Crystal record: FrMnAs (P4/nmm)

FrMnAs was modelled from FrMnSb (P4/nmm; itself a constructed crystal) by replacing Sb by As.

Method
The geometry is from PBEsol (VASP, 500 eV cutoff) under symmetry constraints. Single-point runs followed with the hybrid HSE06 (VASP) and the hybrid SCAN0 (VASP).

Computing times, on virtual CPUs of a shared Intel Xeon server
Method | k-points | One run
PBEsol (VASP) | 6×6×3 | 2.9 min on 1 CPU
SCAN0 (VASP) | 3×3×2 | 5.6 min on 6 CPUs
HSE06 (VASP) | 3×3×2 | 4 min on 6 CPUs
One run is the wall time to compute the 6-atom cell from scratch, at fixed geometry with those k-points, plus any analysis of its bands, orbitals and charges, which differs between methods.

The formation energy's elemental references include antiferromagnetic fcc Mn. SCAN0 is a global hybrid on the meta-GGA SCAN. SCAN0 typically makes a semiconductor's gap 0.7 eV too wide. Bulk FrMnAs was computed with one antiparallel order, which can lower its symmetry. At its relaxed geometry under PBEsol, the parallel order ends about 355 meV per magnetic atom higher, and no other order was tried.

Structure
The crystal is tetragonal (P4/nmm). Its primitive cell in JSON:
{"lattice_angstrom": [[4.1768, 0.0, 0.0], [0.0, 4.1768, 0.0], [0.0, 0.0, 10.4239]], "species": ["Mn", "Mn", "As", "As", "Fr", "Fr"], "fractional": [[0.0, 0.0, 0.0], [0.5, 0.5, 0.0], [0.5, 0.0, 0.87], [0.0, 0.5, 0.13], [0.5, 0.0, 0.3166], [0.0, 0.5, 0.6834]]}

Stability
At 0 K, PBEsol finds no imaginary vibration at the zone centre.

Properties
Property | Method and value
Band gap (eV) | PBEsol gives 0.00, HSE06 gives 0.38, SCAN0 gives 0.98
Formation energy (eV/atom) | PBEsol gives −0.285
Volume per atom (Å³) | PBEsol gives 30.31
Bulk modulus (GPa) | PBEsol gives 7
Shear modulus (GPa) | PBEsol gives 7
Debye temperature from elasticity (K) | PBEsol gives 107
Highest TO phonon at Γ (cm⁻¹) | PBEsol gives 240

It has no band gap in PBEsol.